Relaxed structures: Fm-3m Al(111) on I41/a ZrGeO4(001)

10 cells of Al(111) on 3 of ZrGeO4(001), with [1-21] along [100]; the film is strained by +3.9% and −0.1% in the plane and −1.3% along its normal. The learned potential PET-MAD placed the film on the substrate, for up to three pairs of terminations. DFT then relaxed up to 6 Å on each side of the interface, with the rest of the substrate held and the rest of the film rigid, and the same atoms of each slab alone.

The interface (Al60Ge21O84Zr21), relaxed in r2SCAN+rVV10:
186
Lattice="4.8685 0 0 0 14.6057 0 0 0 44.8" pbc="T T F"
O 1.043 1.234 6.952
O 3.822 3.633 6.952
O 1.043 6.102 6.952
O 3.822 8.502 6.952
O 1.043 10.971 6.952
O 3.822 13.37 6.952
Ge 0 4.867 7.686
Ge 0 9.735 7.686
Ge 0 14.604 7.686
Zr 2.433 2.433 7.913
Zr 2.433 7.302 7.913
Zr 2.433 12.17 7.913
O 3.622 0.885 8.624
O 1.246 3.982 8.623
O 3.622 5.753 8.624
O 1.246 8.851 8.623
O 3.622 10.622 8.624
O 1.246 13.719 8.623
O 1.318 1.591 9.653
O 3.55 3.276 9.653
O 1.318 6.46 9.653
O 3.55 8.145 9.653
O 1.318 11.328 9.653
O 3.55 13.014 9.653
Ge 0 2.434 10.478
Zr 2.434 4.867 10.468
Ge 0 7.303 10.478
Zr 2.434 9.736 10.468
Ge 0 12.171 10.478
Zr 2.434 14.604 10.468
O 4.026 1.128 11.329
O 0.843 3.741 11.328
O 4.026 5.996 11.329
O 0.843 8.609 11.328
O 4.026 10.865 11.329
O 0.843 13.478 11.328
O 1.594 1.137 12.251
O 3.275 3.732 12.251
O 1.594 6.005 12.251
O 3.275 8.6 12.251
O 1.594 10.874 12.251
O 3.275 13.469 12.251
Zr 0 0 13.119
Ge 2.434 2.434 13.119
Zr 0 4.869 13.119
Ge 2.434 7.303 13.119
Zr 0 9.737 13.119
Ge 2.434 12.171 13.119
O 3.732 1.594 13.987
O 1.137 3.274 13.987
O 3.732 6.463 13.987
O 1.137 8.143 13.987
O 3.732 11.331 13.987
O 1.137 13.012 13.987
O 1.137 0.84 14.889
O 3.732 4.028 14.889
O 1.137 5.709 14.889
O 3.732 8.897 14.889
O 1.137 10.577 14.889
O 3.732 13.765 14.889
Ge 2.434 0 15.757
Zr 0 2.434 15.757
Ge 2.434 4.869 15.757
Zr 0 7.303 15.757
Ge 2.434 9.737 15.757
Zr 0 12.171 15.757
O 3.275 1.297 16.625
O 1.594 3.571 16.625
O 3.275 6.166 16.625
O 1.594 8.44 16.625
O 3.275 11.034 16.625
O 1.594 13.308 16.625
O 0.84 1.297 17.527
O 4.028 3.571 17.527
O 0.84 6.166 17.527
O 4.028 8.44 17.527
O 0.84 11.034 17.527
O 4.028 13.308 17.527
Ge 0 0 18.395
Zr 2.434 2.434 18.395
Ge 0 4.869 18.395
Zr 2.434 7.303 18.395
Ge 0 9.737 18.395
Zr 2.434 12.171 18.395
O 3.571 0.84 19.263
O 1.297 4.028 19.263
O 3.571 5.709 19.263
O 1.297 8.897 19.263
O 3.571 10.577 19.263
O 1.297 13.765 19.263
O 3.589 8.139 20.123
O 1.282 11.337 20.124
O 1.292 1.59 20.202
O 3.578 3.279 20.201
O 1.303 6.439 20.179
O 3.568 13.036 20.18
Ge 4.852 7.276 21.006
Zr 2.436 9.739 20.983
Ge 0.019 12.2 21.009
Zr 2.433 0.014 21.068
Ge 0.001 2.435 21.082
Zr 2.439 4.856 21.067
O 3.991 1.161 21.943
O 0.881 3.711 21.941
O 4.005 6.029 21.924
O 0.88 8.528 21.87
O 3.995 10.943 21.867
O 0.867 13.448 21.925
O 3.311 8.637 22.68
O 1.562 10.841 22.688
O 1.56 1.102 22.883
O 3.314 3.771 22.882
O 1.588 6.027 22.902
O 3.284 13.449 22.903
Zr 0.002 9.734 23.524
Ge 2.436 2.437 23.641
Ge 2.435 7.398 23.598
Ge 2.433 12.083 23.605
Zr 4.865 4.944 23.764
Zr 0.006 14.539 23.766
O 3.788 6.774 24.546
O 1.347 8.458 24.511
O 3.543 11.03 24.504
O 3.683 1.567 24.562
O 1.194 3.312 24.56
O 1.088 12.715 24.556
Al 1.202 9.05 26.319
Al 3.627 10.485 26.323
Al 3.651 1.685 26.424
Al 1.205 3.196 26.423
Al 3.737 7.425 26.366
Al 1.122 12.05 26.381
Al 1.203 0.359 26.592
Al 3.681 4.526 26.598
Al 1.255 5.984 26.596
Al 3.63 13.488 26.602
Al 0.401 7.611 28.701
Al 2.823 9.026 28.661
Al 0.361 10.478 28.702
Al 2.79 11.91 28.718
Al 2.84 0.281 28.801
Al 0.373 1.738 28.783
Al 2.815 3.158 28.787
Al 0.419 4.632 28.809
Al 2.871 6.133 28.767
Al 0.401 13.4 28.777
Al 4.455 0.261 31.056
Al 2.02 1.721 31.056
Al 4.455 3.182 31.056
Al 2.02 4.642 31.056
Al 4.455 6.103 31.056
Al 2.02 7.563 31.056
Al 4.455 9.024 31.056
Al 2.02 10.484 31.056
Al 4.455 11.945 31.056
Al 2.02 13.406 31.056
Al 1.209 0.261 33.324
Al 3.643 1.721 33.324
Al 1.209 3.182 33.324
Al 3.643 4.642 33.324
Al 1.209 6.103 33.324
Al 3.643 7.563 33.324
Al 1.209 9.024 33.324
Al 3.643 10.484 33.324
Al 1.209 11.945 33.324
Al 3.643 13.406 33.324
Al 2.86 0.257 35.586
Al 0.426 1.717 35.586
Al 2.86 3.178 35.586
Al 0.426 4.638 35.586
Al 2.86 6.099 35.586
Al 0.426 7.559 35.586
Al 2.86 9.02 35.586
Al 0.426 10.481 35.586
Al 2.86 11.941 35.586
Al 0.426 13.402 35.586
Al 4.497 0.251 37.878
Al 2.063 1.712 37.878
Al 4.497 3.172 37.878
Al 2.063 4.633 37.878
Al 4.497 6.093 37.878
Al 2.063 7.554 37.878
Al 4.497 9.014 37.878
Al 2.063 10.475 37.878
Al 4.497 11.936 37.878
Al 2.063 13.396 37.878

The strained slab of Fm-3m Al(111) alone (Al60), relaxed in r2SCAN+rVV10:
60
Lattice="4.8685 0 0 0 14.6057 0 0 0 25.6" pbc="T T F"
Al 1.216 0.264 7.06
Al 3.651 1.725 7.06
Al 1.216 3.185 7.06
Al 3.651 4.646 7.06
Al 1.216 6.106 7.06
Al 3.651 7.567 7.06
Al 1.216 9.027 7.06
Al 3.651 10.488 7.06
Al 1.216 11.949 7.06
Al 3.651 13.409 7.06
Al 2.846 0.264 9.357
Al 0.412 1.724 9.357
Al 2.846 3.185 9.357
Al 0.412 4.646 9.357
Al 2.846 6.106 9.357
Al 0.412 7.567 9.357
Al 2.846 9.027 9.357
Al 0.412 10.488 9.357
Al 2.846 11.948 9.357
Al 0.412 13.409 9.357
Al 4.481 0.263 11.666
Al 2.047 1.724 11.666
Al 4.481 3.184 11.666
Al 2.047 4.645 11.666
Al 4.481 6.106 11.666
Al 2.047 7.566 11.666
Al 4.481 9.027 11.666
Al 2.047 10.487 11.666
Al 4.481 11.948 11.666
Al 2.047 13.408 11.666
Al 1.235 0.263 13.934
Al 3.67 1.724 13.934
Al 1.235 3.184 13.934
Al 3.67 4.645 13.934
Al 1.235 6.106 13.934
Al 3.67 7.566 13.934
Al 1.235 9.027 13.934
Al 3.67 10.487 13.934
Al 1.235 11.948 13.934
Al 3.67 13.408 13.934
Al 2.887 0.259 16.196
Al 0.452 1.72 16.196
Al 2.887 3.181 16.196
Al 0.452 4.641 16.196
Al 2.887 6.102 16.196
Al 0.452 7.562 16.196
Al 2.887 9.023 16.196
Al 0.452 10.483 16.196
Al 2.887 11.944 16.196
Al 0.452 13.404 16.196
Al 4.523 0.254 18.488
Al 2.089 1.714 18.488
Al 4.523 3.175 18.488
Al 2.089 4.636 18.488
Al 4.523 6.096 18.488
Al 2.089 7.557 18.488
Al 4.523 9.017 18.488
Al 2.089 10.478 18.488
Al 4.523 11.938 18.488
Al 2.089 13.399 18.488
